Relaxed structures from a DFT study of interstitial F at the Σ3 (112)[1-10] symmetric tilt grain boundary in CsCl-type NiAl

They can include metastable forms and reference structures, such as a clean host or a free molecule. Learned potentials proposed many of the starting structures, and made any amorphous part.

A periodic cell (Al88FNi88), relaxed in r2SCAN with the first 24 atoms held:
177
Lattice="8.0999 4.9602 0 -8.0999 4.9602 0 0 0 25.9508" pbc="T T T"
Al -1.013 0.835 0
Ni -5.063 3.319 0
Ni -1.013 3.319 0
Ni 3.037 3.319 0
Al -5.063 5.794 0
Al -1.012 5.795 0
Al 3.037 5.795 0
Ni -1.012 8.279 0
Al -3.038 2.48 1.306
Al 1.012 2.48 1.306
Ni -7.088 4.926 1.26
Ni -3.038 4.926 1.26
Ni 1.012 4.926 1.26
Ni 5.063 4.926 1.26
Al -3.037 7.44 1.306
Al 1.012 7.44 1.306
Al -3.038 2.48 24.645
Al 1.012 2.48 24.645
Al -3.037 7.44 24.645
Al 1.012 7.44 24.645
Ni -7.088 4.926 24.691
Ni -3.038 4.926 24.691
Ni 1.012 4.926 24.691
Ni 5.063 4.926 24.691
Ni -1.013 1.644 2.342
Ni -5.063 6.61 2.349
Ni -1.013 6.605 2.349
Ni 3.037 6.61 2.349
Al -5.064 4.14 2.378
Al -1.013 4.137 2.371
Al 3.038 4.14 2.377
Al -1.012 9.096 2.376
Al 1.012 0.832 3.551
Ni -3.039 3.332 3.569
Ni 1.014 3.332 3.569
Ni 5.063 3.33 3.575
Al -3.041 5.795 3.553
Al 1.014 5.795 3.552
Al 5.062 5.793 3.551
Ni 1.012 8.291 3.575
Al -1.013 2.488 4.695
Al 3.037 2.499 4.714
Ni -5.066 4.986 4.725
Ni -1.013 4.973 4.706
Ni 3.04 4.986 4.723
Ni 7.087 4.971 4.718
Al -1.013 7.45 4.711
Al 3.038 7.46 4.714
Ni 1.009 1.685 5.86
Al -3.04 4.157 5.888
Al 1.015 4.156 5.887
Al 5.062 4.155 5.898
Ni -3.042 6.643 5.871
Ni 1.016 6.643 5.869
Ni 5.066 6.645 5.858
Al 1.012 9.115 5.898
Al -1.013 0.825 7.038
Ni -1.012 3.287 7.03
Al -5.066 5.807 7.049
Al -1.013 5.785 7.022
Al 3.042 5.807 7.047
Ni -5.058 3.323 7.075
Ni 3.033 3.322 7.076
Ni -1.013 8.252 7.069
Al -3.034 2.491 8.213
Al 1.009 2.491 8.216
Ni -7.08 4.97 8.226
Ni -3.043 4.977 8.212
Ni 1.019 4.976 8.207
Ni 5.054 4.97 8.225
Al -3.044 7.458 8.238
Al 1.02 7.459 8.235
Al -1.012 4.118 9.314
Ni -1.005 6.574 9.331
Ni -1.013 1.639 9.366
Al -5.052 4.172 9.393
Al 3.021 4.173 9.392
Ni -5.079 6.639 9.382
Ni 3.057 6.64 9.378
Al -1.013 9.129 9.351
Al 1.006 0.843 10.571
Ni -3.016 3.335 10.567
Ni 0.987 3.335 10.574
Ni 4.995 3.353 10.625
Al -3.046 5.815 10.581
Al 1.023 5.812 10.576
Al 5.069 5.804 10.572
Ni 1.055 8.306 10.627
Al -1.043 7.576 11.443
Ni -1.02 4.82 11.537
Al 3.121 7.506 11.647
Al -1.015 2.456 11.657
Al 2.954 2.541 11.653
Ni -5.069 5.038 11.704
Ni 3.046 5.035 11.705
Ni 7.09 4.994 11.704
Ni 0.992 1.657 12.973
Al -2.995 4.165 12.974
Al 0.97 4.158 12.975
Al 5.035 4.153 12.975
Ni -3.395 6.618 12.975
Ni 1.411 6.612 12.973
Ni 5.083 6.616 12.973
F -0.903 6.74 12.975
Al 1.046 9.119 12.974
Ni -5.07 5.035 14.242
Ni 3.044 5.033 14.243
Ni 7.091 4.992 14.245
Al -1.015 2.454 14.292
Al 2.954 2.538 14.298
Al 3.121 7.503 14.301
Ni -1.021 4.818 14.412
Al -1.043 7.575 14.508
Ni 4.994 3.351 15.326
Ni 1.055 8.305 15.321
Al 1.006 0.842 15.377
Ni -3.017 3.333 15.381
Ni 0.985 3.334 15.377
Al -3.048 5.813 15.369
Al 1.022 5.811 15.373
Al 5.069 5.802 15.377
Ni -1.013 1.638 16.583
Al -1.013 4.117 16.635
Al -5.052 4.172 16.555
Al 3.019 4.173 16.558
Ni -5.08 6.638 16.569
Ni -1.007 6.573 16.619
Ni 3.057 6.64 16.571
Al -1.013 9.128 16.598
Al -3.034 2.49 17.735
Al 1.009 2.491 17.734
Ni -7.079 4.97 17.724
Ni -3.044 4.976 17.739
Ni 1.019 4.976 17.744
Ni 5.054 4.969 17.724
Al -3.044 7.458 17.713
Al 1.02 7.459 17.714
Al -1.013 0.825 18.912
Ni -5.058 3.322 18.874
Ni -1.013 3.286 18.92
Ni 3.033 3.322 18.875
Al -5.067 5.807 18.901
Al -1.013 5.785 18.928
Al 3.041 5.807 18.902
Ni -1.013 8.251 18.88
Ni 1.008 1.683 20.09
Al -3.041 4.156 20.062
Al 1.015 4.155 20.063
Al 5.062 4.154 20.052
Ni -3.042 6.642 20.079
Ni 1.016 6.642 20.08
Ni 5.065 6.644 20.091
Al 1.012 9.114 20.052
Al 3.036 2.498 21.236
Ni -5.066 4.985 21.225
Ni -1.013 4.972 21.244
Ni 3.04 4.985 21.226
Ni 7.087 4.97 21.232
Al -1.013 7.449 21.239
Al 3.037 7.459 21.236
Al -1.013 2.487 21.255
Al 1.012 0.832 22.4
Ni -3.039 3.331 22.381
Ni 1.014 3.331 22.382
Ni 5.063 3.329 22.375
Al -3.041 5.794 22.398
Al 1.014 5.794 22.398
Al 5.062 5.792 22.4
Ni 1.012 8.29 22.375
Ni -1.013 1.644 23.609
Al -5.064 4.14 23.572
Al -1.013 4.137 23.579
Al 3.038 4.14 23.573
Ni -5.063 6.609 23.602
Ni -1.013 6.605 23.601
Ni 3.038 6.609 23.601
Al -1.013 9.096 23.574

A periodic cell (Al88FNi88), relaxed in r2SCAN with the first 24 atoms held:
177
Lattice="8.0999 4.9602 0 -8.0999 4.9602 0 0 0 25.9508" pbc="T T T"
Al -1.013 0.835 0
Ni -5.063 3.319 0
Ni -1.013 3.319 0
Ni 3.037 3.319 0
Al -5.063 5.794 0
Al -1.012 5.795 0
Al 3.037 5.795 0
Ni -1.012 8.279 0
Al -3.038 2.48 1.306
Al 1.012 2.48 1.306
Ni -7.088 4.926 1.26
Ni -3.038 4.926 1.26
Ni 1.012 4.926 1.26
Ni 5.063 4.926 1.26
Al -3.037 7.44 1.306
Al 1.012 7.44 1.306
Al -3.038 2.48 24.645
Al 1.012 2.48 24.645
Al -3.037 7.44 24.645
Al 1.012 7.44 24.645
Ni -7.088 4.926 24.691
Ni -3.038 4.926 24.691
Ni 1.012 4.926 24.691
Ni 5.063 4.926 24.691
Ni -5.065 6.611 2.346
Ni -1.012 6.608 2.342
Ni 3.037 6.611 2.349
Ni -1.015 1.65 2.351
Al -5.064 4.141 2.374
Al -1.014 4.139 2.374
Al 3.035 4.143 2.377
Al -1.013 9.103 2.376
Al -3.04 5.794 3.538
Al 1.009 0.841 3.553
Ni -3.04 3.333 3.57
Ni 1.005 3.337 3.577
Ni 5.059 3.334 3.569
Al 1.011 5.8 3.551
Al 5.058 5.798 3.555
Ni 1.016 8.298 3.571
Al -1.02 2.501 4.717
Al 3.03 2.506 4.707
Ni -5.06 4.989 4.71
Ni -1.02 4.985 4.712
Ni 3.028 4.989 4.723
Ni 7.085 4.988 4.721
Al -1.012 7.463 4.697
Al 3.037 7.463 4.714
Ni -3.039 6.642 5.828
Ni 1.008 1.699 5.871
Al -3.043 4.158 5.89
Al 1 4.171 5.896
Al 5.054 4.165 5.885
Ni 5.054 6.644 5.883
Ni 1.007 6.661 5.864
Al 1.018 9.133 5.886
Al -1.017 0.855 7.045
Al -5.06 5.814 7.032
Al -1.021 5.809 7.031
Ni -1.004 8.285 7.035
Ni -5.064 3.323 7.072
Ni -1.025 3.326 7.077
Ni 3.014 3.331 7.061
Al 3.023 5.813 7.054
Al -3.041 7.443 8.136
Al -3.051 2.504 8.234
Al 1.001 2.525 8.236
Ni -7.069 5.01 8.201
Ni -3.04 4.974 8.213
Ni 0.982 5.008 8.218
Ni 5.053 4.979 8.213
Al 1.008 7.483 8.222
Al -0.972 9.152 9.346
Ni -1.026 1.696 9.38
Al -5.067 4.179 9.381
Al -1.027 4.177 9.401
Al 3.006 4.194 9.396
Ni -1.022 6.634 9.353
Ni 3.011 6.646 9.391
Ni -5.056 6.654 9.367
Ni 5.194 3.319 10.294
Al 0.962 0.833 10.552
Ni -3.034 3.357 10.594
Ni 0.986 3.37 10.62
Al -3.036 5.822 10.586
Al 0.956 5.846 10.564
Al 5.041 5.827 10.562
Ni 0.993 8.323 10.6
Al 2.839 2.3 11.619
Al -1.025 2.504 11.669
Ni -5.051 4.981 11.692
Ni -1.031 5.015 11.733
Ni 7.049 5.011 11.698
Al -1.037 7.47 11.661
Al 3.026 7.554 11.651
Ni 2.867 5.296 11.772
F 3.963 3.566 12.132
Ni 0.99 1.661 13.011
Al -3.03 4.096 12.982
Al 0.975 4.158 13.001
Ni 0.975 6.636 12.988
Ni 5.058 6.598 12.962
Al 1.007 9.108 12.968
Ni -2.92 6.47 13.115
Al 5.308 4.195 13.164
Ni -5.043 4.976 14.237
Al -1.019 2.498 14.3
Ni -1.008 4.98 14.282
Ni 3.02 4.986 14.323
Ni 7.194 5.05 14.296
Al -0.982 7.434 14.306
Al 3.04 7.408 14.273
Al 3.031 2.438 14.36
Ni -3.043 3.304 15.347
Ni 1.009 3.34 15.349
Ni 1.036 8.29 15.331
Al 1.055 0.841 15.411
Ni 5.058 3.292 15.363
Al -3.035 5.764 15.427
Al 1.011 5.802 15.387
Al 5.074 5.788 15.39
Ni -0.999 1.643 16.577
Al -5.053 4.127 16.554
Al -1.013 4.133 16.569
Al 3.043 4.129 16.581
Ni -5.053 6.582 16.624
Ni -1.01 6.601 16.588
Ni 3.044 6.606 16.58
Al -0.999 9.095 16.56
Al -3.029 2.471 17.721
Al 1.017 2.482 17.728
Ni 5.072 4.946 17.73
Ni -7.074 4.952 17.737
Ni 1.015 4.96 17.732
Al -3.029 7.434 17.739
Al 1.019 7.442 17.716
Ni -3.036 4.944 17.753
Al -1.006 0.821 18.902
Ni -5.054 3.287 18.872
Ni -1.011 3.293 18.878
Ni 3.042 3.291 18.892
Al -5.058 5.776 18.924
Al -1.008 5.782 18.909
Al 3.044 5.779 18.903
Ni -1 8.255 18.879
Ni 1.014 1.673 20.087
Al -3.035 4.138 20.063
Al 1.014 4.144 20.056
Al 5.07 4.141 20.056
Ni -3.032 6.628 20.095
Ni 1.017 6.631 20.081
Ni 5.067 6.628 20.084
Al 1.02 9.102 20.058
Al -1.011 2.485 21.239
Al 3.039 2.484 21.244
Ni -5.06 4.967 21.238
Ni -1.011 4.969 21.232
Ni 3.041 4.968 21.226
Ni 7.092 4.97 21.228
Al -1.007 7.446 21.239
Al 3.041 7.444 21.237
Al 1.014 0.827 22.4
Ni -3.036 3.323 22.379
Ni 1.013 3.325 22.378
Ni 5.066 3.323 22.377
Al -3.035 5.786 22.403
Al 1.015 5.787 22.397
Al 5.064 5.786 22.398
Ni 1.016 8.285 22.378
Ni -1.013 1.644 23.603
Al -5.062 4.134 23.576
Al -1.012 4.135 23.575
Al 3.038 4.135 23.573
Ni -5.062 6.605 23.606
Ni -1.011 6.605 23.603
Ni 3.038 6.604 23.602
Al -1.011 9.096 23.573

A periodic cell (Al88FNi88), relaxed in r2SCAN with the first 24 atoms held:
177
Lattice="8.0999 4.9602 0 -8.0999 4.9602 0 0 0 25.9508" pbc="T T T"
Al -1.013 0.835 0
Ni -5.063 3.319 0
Ni -1.013 3.319 0
Ni 3.037 3.319 0
Al -5.063 5.794 0
Al -1.012 5.795 0
Al 3.037 5.795 0
Ni -1.012 8.279 0
Al -3.038 2.48 1.306
Al 1.012 2.48 1.306
Ni -7.088 4.926 1.26
Ni -3.038 4.926 1.26
Ni 1.012 4.926 1.26
Ni 5.063 4.926 1.26
Al -3.037 7.44 1.306
Al 1.012 7.44 1.306
Al -3.038 2.48 24.645
Al 1.012 2.48 24.645
Al -3.037 7.44 24.645
Al 1.012 7.44 24.645
Ni -7.088 4.926 24.691
Ni -3.038 4.926 24.691
Ni 1.012 4.926 24.691
Ni 5.063 4.926 24.691
Ni -1.013 1.648 2.347
Ni -5.063 6.607 2.346
Ni -1.013 6.607 2.347
Ni 3.037 6.608 2.349
Al -5.063 4.138 2.376
Al -1.014 4.138 2.374
Al 3.037 4.139 2.377
Al -1.012 9.099 2.378
Al -3.04 5.792 3.547
Al 1.011 0.833 3.552
Ni -3.038 3.33 3.571
Ni 1.01 3.331 3.572
Ni 5.063 3.33 3.572
Al 1.013 5.794 3.553
Al 5.062 5.793 3.555
Ni 1.014 8.291 3.575
Al -1.015 2.493 4.711
Al 3.035 2.496 4.707
Ni -5.063 4.98 4.718
Ni -1.017 4.979 4.71
Ni 3.035 4.979 4.723
Ni 7.089 4.977 4.721
Al -1.011 7.455 4.711
Al 3.04 7.455 4.714
Ni 1.012 1.684 5.866
Al -3.037 4.151 5.889
Al 1.007 4.157 5.889
Al 5.064 4.153 5.89
Ni -3.041 6.64 5.854
Ni 1.014 6.646 5.87
Ni 5.065 6.635 5.879
Al 1.014 9.116 5.897
Al -1.007 0.833 7.045
Al -5.063 5.8 7.039
Al -1.016 5.792 7.028
Al 3.034 5.802 7.047
Ni -5.058 3.315 7.072
Ni -1.013 3.302 7.071
Ni 3.031 3.313 7.058
Ni -1.009 8.266 7.073
Al -3.035 2.495 8.228
Al 1.01 2.501 8.223
Ni -7.079 4.979 8.221
Ni -3.04 4.969 8.208
Ni 1.003 4.978 8.208
Ni 5.062 4.977 8.21
Al -3.045 7.454 8.202
Al 1.014 7.46 8.236
Ni -1.04 6.594 9.336
Ni -1.008 1.659 9.372
Al -1.015 4.147 9.382
Al -5.042 4.163 9.381
Al 3.022 4.167 9.372
Ni -5.069 6.635 9.36
Ni 3.046 6.625 9.378
Al -1.004 9.123 9.387
Ni 5.035 3.373 10.497
Al 1.015 0.863 10.566
Ni -3.027 3.329 10.594
Ni 1.008 3.34 10.597
Al -3.044 5.807 10.567
Al 1.031 5.798 10.555
Al 5.072 5.808 10.566
Ni 1.091 8.346 10.604
Al -0.858 7.434 11.511
Al 3.005 2.521 11.639
Al -1.005 2.504 11.656
Ni -5.095 4.979 11.686
Ni -0.991 4.987 11.667
Ni 3.033 5.008 11.692
Ni 7.103 5.05 11.687
Al 3.059 7.45 11.663
Ni 0.988 1.657 12.973
Al -2.991 4.074 12.975
Al 0.997 4.148 12.975
Al 4.975 4.252 12.974
Ni -3.497 6.326 12.975
Ni 1.059 6.598 12.973
Ni 5.082 6.631 12.973
F -1.93 7.648 12.977
Al 1.016 9.107 12.974
Al -1.006 2.502 14.293
Al 3.004 2.518 14.311
Ni -5.095 4.976 14.259
Ni -0.993 4.983 14.283
Ni 3.032 5.003 14.258
Ni 7.103 5.049 14.261
Al 3.059 7.445 14.285
Al -0.856 7.43 14.44
Ni 1.092 8.345 15.344
Al 1.016 0.861 15.382
Ni -3.028 3.327 15.355
Ni 1.007 3.337 15.353
Al -3.045 5.805 15.383
Al 1.031 5.796 15.395
Al 5.072 5.805 15.382
Ni 5.032 3.37 15.454
Ni -1.008 1.657 16.578
Al -1.016 4.145 16.568
Al -5.042 4.162 16.567
Al 3.021 4.165 16.578
Ni -5.07 6.634 16.59
Ni -1.042 6.593 16.614
Ni 3.046 6.625 16.571
Al -1.004 9.12 16.561
Al -3.035 2.494 17.721
Al 1.009 2.499 17.727
Ni -7.078 4.978 17.728
Ni -3.041 4.968 17.742
Ni 1.002 4.976 17.743
Ni 5.062 4.975 17.74
Al -3.046 7.453 17.749
Al 1.014 7.459 17.713
Al -1.007 0.831 18.904
Ni -5.058 3.313 18.877
Ni -1.013 3.301 18.88
Ni 3.03 3.312 18.893
Al -5.064 5.799 18.911
Al -1.016 5.791 18.922
Al 3.033 5.801 18.902
Ni -1.009 8.264 18.876
Ni 1.011 1.682 20.084
Al -3.037 4.149 20.061
Al 1.006 4.155 20.061
Al 5.063 4.151 20.059
Ni -3.041 6.638 20.096
Ni 1.014 6.645 20.079
Ni 5.065 6.633 20.071
Al 1.014 9.114 20.053
Al -1.015 2.491 21.239
Al 3.034 2.494 21.244
Ni -5.063 4.979 21.231
Ni -1.017 4.977 21.24
Ni 3.035 4.977 21.226
Ni 7.088 4.976 21.228
Al -1.011 7.454 21.239
Al 3.04 7.453 21.236
Al 1.011 0.832 22.398
Ni -3.038 3.328 22.379
Ni 1.01 3.33 22.379
Ni 5.063 3.329 22.378
Al -3.039 5.791 22.403
Al 1.013 5.793 22.397
Al 5.062 5.792 22.396
Ni 1.014 8.29 22.374
Ni -1.013 1.647 23.604
Al -5.063 4.137 23.574
Al -1.013 4.137 23.576
Al 3.037 4.139 23.573
Ni -5.063 6.607 23.604
Ni -1.012 6.607 23.604
Ni 3.038 6.608 23.602
Al -1.012 9.098 23.573

A periodic cell (Al88FNi88), relaxed in r2SCAN with the first 24 atoms held:
177
Lattice="8.0999 4.9602 0 -8.0999 4.9602 0 0 0 25.9508" pbc="T T T"
Al -1.013 0.835 0
Ni -5.063 3.319 0
Ni -1.013 3.319 0
Ni 3.037 3.319 0
Al -5.063 5.794 0
Al -1.012 5.795 0
Al 3.037 5.795 0
Ni -1.012 8.279 0
Al -3.038 2.48 1.306
Al 1.012 2.48 1.306
Ni -7.088 4.926 1.26
Ni -3.038 4.926 1.26
Ni 1.012 4.926 1.26
Ni 5.063 4.926 1.26
Al -3.037 7.44 1.306
Al 1.012 7.44 1.306
Al -3.038 2.48 24.645
Al 1.012 2.48 24.645
Al -3.037 7.44 24.645
Al 1.012 7.44 24.645
Ni -7.088 4.926 24.691
Ni -3.038 4.926 24.691
Ni 1.012 4.926 24.691
Ni 5.063 4.926 24.691
Ni -1.014 1.648 2.348
Ni -5.063 6.607 2.35
Ni -1.013 6.608 2.346
Ni 3.037 6.606 2.339
Al -5.063 4.139 2.372
Al -1.012 4.139 2.375
Al 3.038 4.137 2.376
Al -1.014 9.1 2.375
Al 1.014 5.792 3.547
Al 5.059 5.792 3.548
Al 1.01 0.835 3.551
Ni -3.035 3.332 3.566
Ni 1.014 3.33 3.575
Ni 5.061 3.33 3.574
Al -3.036 5.794 3.55
Ni 1.011 8.292 3.565
Al -1.014 2.497 4.71
Al 3.037 2.494 4.715
Ni -5.063 4.978 4.71
Ni -1.006 4.982 4.717
Ni 3.035 4.974 4.718
Ni 7.08 4.984 4.718
Al -1.012 7.458 4.707
Al 3.038 7.451 4.692
Ni 1.007 1.684 5.866
Al -3.033 4.156 5.879
Al 1.014 4.155 5.896
Al 5.059 4.155 5.894
Ni -3.032 6.646 5.864
Ni 1.017 6.644 5.852
Ni 5.055 6.641 5.859
Al 1.009 9.117 5.877
Al -1.023 0.845 7.041
Ni -5.062 3.297 7.027
Al -5.061 5.799 7.032
Al -1 5.803 7.036
Al 3.034 5.791 7.038
Ni -1.012 3.319 7.069
Ni 3.035 3.307 7.082
Ni -1.008 8.277 7.064
Al -3.047 2.5 8.207
Al 1.006 2.498 8.232
Ni -7.102 4.974 8.181
Ni -3.018 4.983 8.185
Ni 1.019 4.971 8.223
Ni 5.053 4.977 8.216
Al -3.031 7.465 8.222
Al 1.018 7.456 8.209
Al -5.072 4.127 9.298
Ni -1.05 1.683 9.365
Al 3.03 4.146 9.401
Al -1.002 4.162 9.388
Ni -5.058 6.619 9.357
Ni -0.979 6.629 9.359
Ni 3.028 6.6 9.361
Al -1.014 9.126 9.38
Al 0.995 0.856 10.511
Al -2.965 5.846 10.514
Ni -3.043 3.345 10.562
Ni 1.003 3.324 10.632
Ni 5.071 3.378 10.592
Al 1.019 5.801 10.575
Al 5.046 5.82 10.565
Ni 0.994 8.292 10.586
Ni -4.843 4.958 11.427
Al -1.077 2.532 11.645
Al -1.05 7.441 11.641
Al 3.041 7.446 11.643
Al 3.061 2.511 11.652
Ni -0.999 5.023 11.707
Ni 3.044 5.015 11.704
Ni 7.077 5.035 11.674
Ni 0.73 1.807 12.973
Al -3.022 4.137 12.975
Al 5.071 4.143 12.975
Al 1.028 4.164 12.974
F -6.075 5.138 12.976
Ni -3.062 6.601 12.973
Ni 1.038 6.62 12.973
Ni 5.033 6.604 12.974
Al 0.699 8.945 12.975
Ni -0.999 5.02 14.24
Ni 3.044 5.013 14.243
Al -1.077 2.528 14.305
Al 3.062 2.509 14.297
Ni 7.076 5.031 14.275
Al -1.05 7.439 14.308
Al 3.04 7.445 14.307
Ni -4.844 4.956 14.523
Ni 1.003 3.321 15.316
Al 0.994 0.854 15.439
Ni -3.044 3.343 15.388
Ni 5.071 3.376 15.357
Al -2.965 5.844 15.435
Al 1.019 5.799 15.373
Al 5.045 5.818 15.385
Ni 0.993 8.291 15.365
Al 3.03 4.144 16.547
Ni -1.052 1.681 16.586
Al -1.002 4.161 16.561
Ni -5.06 6.618 16.591
Ni -0.979 6.628 16.59
Ni 3.026 6.6 16.589
Al -1.015 9.125 16.57
Al -5.072 4.126 16.652
Al -3.048 2.498 17.743
Al 1.006 2.498 17.718
Ni 1.019 4.969 17.726
Ni 5.053 4.975 17.733
Al -3.031 7.463 17.727
Al 1.017 7.455 17.741
Ni -7.102 4.973 17.77
Ni -3.019 4.981 17.765
Al -1.023 0.844 18.909
Ni -5.062 3.297 18.924
Ni -1.012 3.317 18.881
Ni 3.035 3.306 18.867
Al -5.061 5.798 18.917
Al -1 5.802 18.913
Al 3.034 5.79 18.912
Ni -1.008 8.276 18.887
Ni 1.007 1.683 20.083
Al -3.033 4.155 20.07
Al 1.014 4.153 20.054
Al 5.059 4.153 20.056
Ni -3.032 6.645 20.085
Ni 1.016 6.643 20.098
Ni 5.055 6.64 20.092
Al 1.009 9.116 20.074
Al -1.014 2.496 21.24
Al 3.037 2.493 21.235
Ni -5.063 4.977 21.239
Ni -1.007 4.981 21.233
Ni 3.035 4.973 21.231
Ni 7.08 4.983 21.231
Al -1.012 7.457 21.243
Al 3.038 7.45 21.259
Al 1.01 0.834 22.4
Ni -3.035 3.331 22.384
Ni 1.014 3.329 22.375
Ni 5.062 3.329 22.376
Al -3.035 5.793 22.4
Al 1.014 5.791 22.404
Al 5.059 5.792 22.402
Ni 1.011 8.291 22.385
Ni -1.014 1.648 23.603
Al -5.063 4.138 23.579
Al -1.012 4.139 23.575
Al 3.037 4.137 23.574
Ni -5.063 6.607 23.6
Ni -1.012 6.608 23.604
Ni 3.038 6.606 23.612
Al -1.014 9.1 23.575

A periodic cell (Al88FNi88), relaxed in r2SCAN with the first 24 atoms held:
177
Lattice="8.0999 4.9602 0 -8.0999 4.9602 0 0 0 25.9508" pbc="T T T"
Al -1.013 0.835 0
Ni -5.063 3.319 0
Ni -1.013 3.319 0
Ni 3.037 3.319 0
Al -5.063 5.794 0
Al -1.012 5.795 0
Al 3.037 5.795 0
Ni -1.012 8.279 0
Al -3.038 2.48 1.306
Al 1.012 2.48 1.306
Ni -7.088 4.926 1.26
Ni -3.038 4.926 1.26
Ni 1.012 4.926 1.26
Ni 5.063 4.926 1.26
Al -3.037 7.44 1.306
Al 1.012 7.44 1.306
Al -3.038 2.48 24.645
Al 1.012 2.48 24.645
Al -3.037 7.44 24.645
Al 1.012 7.44 24.645
Ni -7.088 4.926 24.691
Ni -3.038 4.926 24.691
Ni 1.012 4.926 24.691
Ni 5.063 4.926 24.691
Ni -1.013 1.647 2.347
Ni -5.062 6.606 2.346
Ni -1.012 6.607 2.347
Ni 3.036 6.609 2.349
Al -5.062 4.138 2.377
Al -1.013 4.138 2.378
Al 3.038 4.139 2.378
Al -1.012 9.098 2.374
Al 1.013 0.831 3.548
Ni -3.039 3.33 3.576
Ni 1.011 3.33 3.572
Ni 5.065 3.331 3.571
Al -3.037 5.793 3.552
Al 1.012 5.792 3.555
Al 5.061 5.794 3.553
Ni 1.013 8.289 3.571
Al -1.015 2.494 4.711
Al 3.04 2.495 4.706
Ni -5.064 4.98 4.718
Ni -1.015 4.976 4.722
Ni 3.038 4.978 4.724
Ni 7.09 4.977 4.71
Al -1.011 7.452 4.711
Al 3.035 7.454 4.715
Ni 1.015 1.678 5.855
Al -3.04 4.154 5.897
Al 1.01 4.152 5.891
Al 5.067 4.156 5.889
Ni -3.037 6.643 5.866
Ni 1.009 6.634 5.879
Ni 5.06 6.646 5.871
Al 1.011 9.11 5.89
Al -1.009 0.831 7.028
Al -5.062 5.798 7.04
Al -1.018 5.792 7.046
Al 3.041 5.801 7.048
Ni -5.067 3.313 7.074
Ni -1.017 3.305 7.074
Ni 3.045 3.312 7.056
Ni -1.012 8.261 7.07
Al -3.039 2.499 8.237
Al 1.02 2.493 8.201
Ni -7.085 4.968 8.208
Ni -3.047 4.978 8.222
Ni 1.012 4.975 8.211
Ni 5.072 4.976 8.208
Al -3.036 7.459 8.222
Al 1.008 7.454 8.229
Ni -0.984 1.632 9.337
Al -5.084 4.162 9.383
Al -1.021 4.16 9.389
Al 3.053 4.165 9.371
Ni -5.056 6.634 9.361
Ni -1.019 6.617 9.372
Ni 3.027 6.624 9.379
Al -1.01 9.105 9.382
Ni 1.042 3.371 10.497
Al 1.019 0.845 10.567
Ni 5.067 3.338 10.596
Ni -3.118 3.384 10.606
Al -3.042 5.821 10.567
Al 1.002 5.806 10.567
Al 5.043 5.797 10.555
Ni 1.001 8.287 10.595
Al -1.17 2.471 11.511
Al 3.068 2.519 11.639
Ni -5.032 4.978 11.689
Ni -1.03 5.049 11.687
Ni 3.041 5.005 11.69
Ni 7.067 4.984 11.667
Al 3.014 7.447 11.664
Al -1.022 7.462 11.657
Ni 1.467 1.365 12.974
F -0.098 2.688 12.974
Al -3.043 4.145 12.975
Al 5.076 4.147 12.975
Al 1.098 4.25 12.975
Ni -3.018 6.616 12.974
Ni 0.987 6.63 12.974
Ni 5.011 6.596 12.974
Al 0.966 9.033 12.975
Al 3.068 2.518 14.311
Ni -5.033 4.977 14.26
Ni -1.03 5.048 14.261
Ni 3.04 5.004 14.257
Ni 7.065 4.984 14.281
Al 3.013 7.447 14.286
Al -1.023 7.462 14.293
Al -1.171 2.471 14.439
Ni -3.119 3.383 15.345
Al 1.018 0.845 15.383
Ni 5.066 3.338 15.354
Al -3.042 5.821 15.383
Al 1.002 5.805 15.382
Al 5.042 5.796 15.394
Ni 1 8.287 15.356
Ni 1.04 3.371 15.453
Ni -0.985 1.633 16.613
Al -5.085 4.162 16.567
Al -1.022 4.161 16.561
Al 3.052 4.165 16.578
Ni -5.057 6.634 16.59
Ni -1.019 6.618 16.578
Ni 3.027 6.625 16.572
Al -1.011 9.105 16.568
Al -3.04 2.499 17.713
Al 1.019 2.493 17.748
Ni -7.085 4.968 17.742
Ni -3.047 4.978 17.729
Ni 1.012 4.975 17.74
Ni 5.072 4.976 17.742
Al -3.036 7.459 17.727
Al 1.008 7.454 17.722
Al -1.01 0.831 18.922
Ni -5.068 3.313 18.878
Ni -1.017 3.305 18.877
Ni 3.044 3.311 18.893
Al -5.063 5.798 18.91
Al -1.019 5.792 18.904
Al 3.041 5.801 18.902
Ni -1.012 8.261 18.881
Ni 1.014 1.678 20.096
Al -3.04 4.154 20.053
Al 1.011 4.151 20.059
Al 5.067 4.155 20.061
Ni -3.038 6.643 20.084
Ni 1.009 6.634 20.071
Ni 5.06 6.645 20.079
Al 1.011 9.11 20.061
Al -1.015 2.494 21.239
Al 3.039 2.494 21.244
Ni -5.064 4.979 21.232
Ni -1.015 4.976 21.228
Ni 3.038 4.978 21.226
Ni 7.09 4.978 21.24
Al -1.011 7.452 21.239
Al 3.035 7.453 21.236
Al 1.013 0.831 22.403
Ni -3.039 3.33 22.375
Ni 1.011 3.329 22.378
Ni 5.065 3.331 22.378
Al -3.037 5.792 22.398
Al 1.012 5.792 22.396
Al 5.061 5.794 22.398
Ni 1.013 8.288 22.379
Ni -1.013 1.647 23.604
Al -5.063 4.138 23.574
Al -1.014 4.138 23.573
Al 3.038 4.139 23.573
Ni -5.062 6.607 23.604
Ni -1.012 6.607 23.603
Ni 3.037 6.608 23.602
Al -1.013 9.097 23.576
